Relaxed structures: R-3c Cr2O3(01-12) on P21/c TaON(100)

1 cell of Cr2O3(01-12) on 1 of TaON(100), with [2-1-10] along [010]; the film is strained by +1.8% and −3.5% in the plane and −0.1% along its normal. The learned potential PET-MAD placed the film on the substrate, for up to three pairs of terminations. DFT then relaxed up to 6 Å on each side of the interface, with the rest of the substrate held and the rest of the film rigid, and the same atoms of each slab alone.

The interface (20 Cr, 16 N, 46 O and 16 Ta atoms), relaxed in r2SCAN+rVV10:
98
Lattice="5.0313 0 0 0 5.1739 0 0 0 50.4" pbc="T T F"
O 1.169 0.209 6.813
O 1.349 2.797 6.812
Ta 2.158 1.401 7.954
Ta 0.357 3.987 7.958
N 3.767 0.172 8.545
N 3.779 2.757 8.548
N 1.295 0.059 9.299
N 1.22 2.645 9.3
Ta 4.754 1.399 9.914
Ta 2.793 3.986 9.912
O 3.395 2.288 11.04
O 4.152 4.875 11.039
O 0.858 1.373 11.693
O 1.659 3.96 11.692
Ta 2.291 2.242 12.797
Ta 0.225 4.829 12.797
N 3.742 0.995 13.528
N 3.805 3.582 13.528
N 1.29 0.886 14.087
N 1.226 3.473 14.087
Ta 4.807 2.226 14.818
Ta 2.74 4.813 14.818
O 4.168 0.496 15.943
O 3.379 3.083 15.943
O 0.864 2.208 16.56
O 1.652 4.795 16.56
Ta 0.225 0.478 17.685
Ta 2.291 3.065 17.685
N 3.742 1.818 18.416
N 3.805 4.405 18.416
N 1.29 1.709 18.975
N 1.226 4.296 18.975
Ta 2.74 0.463 19.706
Ta 4.807 3.049 19.706
O 4.173 1.313 20.822
O 3.375 3.9 20.822
O 1.649 0.44 21.457
O 0.867 3.027 21.457
Ta 0.22 1.291 22.573
Ta 2.296 3.877 22.573
N 3.808 0.039 23.26
N 3.74 2.626 23.26
N 1.302 2.521 23.889
N 1.215 5.108 23.889
Ta 2.735 1.255 24.582
Ta 4.813 3.842 24.582
O 4.221 2.035 25.557
O 3.327 4.622 25.557
O 1.786 1.258 26.621
O 0.731 3.846 26.621
Cr 0.048 2.066 27.208
Cr 2.469 4.653 27.208
O 4.031 0.57 27.914
O 3.518 3.157 27.914
Cr 2.522 1.657 28.566
Cr 5.027 4.244 28.566
O 0.813 2.481 28.993
O 1.704 5.068 28.994
O 3.279 1.641 30.378
O 4.271 4.228 30.378
Cr 0.005 2.431 30.776
Cr 2.513 5.018 30.776
O 1.001 0.935 31.504
O 1.517 3.522 31.504
Cr 2.54 2.051 32.221
Cr 5.01 4.638 32.222
O 3.263 0.127 32.601
O 4.287 2.714 32.601
O 1.772 1.875 34.007
O 0.748 4.462 34.008
Cr 0.025 2.537 34.385
Cr 2.494 5.125 34.386
O 4.007 1.197 35.115
O 3.543 3.783 35.114
Cr 2.494 2.441 35.843
Cr 0.024 5.029 35.842
O 1.772 0.517 36.222
O 0.747 3.104 36.222
O 3.263 2.266 37.629
O 4.287 4.852 37.628
Cr 2.541 0.341 38.006
Cr 5.01 2.928 38.007
O 1.028 1.587 38.735
O 1.491 4.174 38.736
Cr 0.011 0.146 39.503
Cr 2.507 2.732 39.502
O 3.294 0.866 39.882
O 4.257 3.453 39.881
O 0.784 0.009 41.242
O 1.736 2.596 41.242
Cr 2.562 0.733 41.669
Cr 4.989 3.32 41.668
O 4.072 1.857 42.49
O 3.482 4.443 42.489
Cr 0.19 0.471 43.071
Cr 2.331 3.059 43.07
O 1.798 1.308 43.499
O 0.723 3.895 43.501

The strained slab of R-3c Cr2O3(01-12) alone (20 Cr and 30 O atoms), relaxed in r2SCAN+rVV10:
50
Lattice="5.0313 0 0 0 5.1739 0 0 0 30.24" pbc="T T F"
O 1.737 1.254 6.798
O 0.785 3.841 6.798
Cr 0.118 2.104 7.244
Cr 2.404 4.691 7.244
O 4.037 0.592 7.816
O 3.517 3.179 7.816
Cr 2.534 1.685 8.552
Cr 5.019 4.272 8.552
O 0.778 2.478 9.007
O 1.745 5.065 9.007
O 3.292 1.666 10.392
O 4.262 4.253 10.392
Cr 5.027 2.457 10.796
Cr 2.527 5.044 10.796
O 1.005 0.964 11.517
O 1.518 3.551 11.516
Cr 2.542 2.083 12.236
Cr 5.012 4.67 12.236
O 3.265 0.158 12.615
O 4.289 2.745 12.615
O 1.774 1.906 14.022
O 0.749 4.494 14.022
Cr 0.027 2.569 14.4
Cr 2.496 5.156 14.4
O 4.009 1.228 15.13
O 3.545 3.815 15.129
Cr 2.496 2.473 15.857
Cr 0.026 5.06 15.857
O 1.774 0.549 16.236
O 0.749 3.136 16.236
O 3.265 2.297 17.643
O 4.289 4.883 17.643
Cr 2.543 0.372 18.021
Cr 5.012 2.959 18.021
O 1.03 1.618 18.75
O 1.493 4.206 18.751
Cr 0.013 0.177 19.518
Cr 2.509 2.764 19.516
O 3.296 0.898 19.896
O 4.259 3.485 19.895
O 0.786 0.04 21.257
O 1.738 2.627 21.257
Cr 2.563 0.764 21.683
Cr 4.991 3.352 21.682
O 4.074 1.888 22.504
O 3.484 4.474 22.503
Cr 0.192 0.503 23.085
Cr 2.333 3.09 23.085
O 1.8 1.339 23.513
O 0.725 3.927 23.515
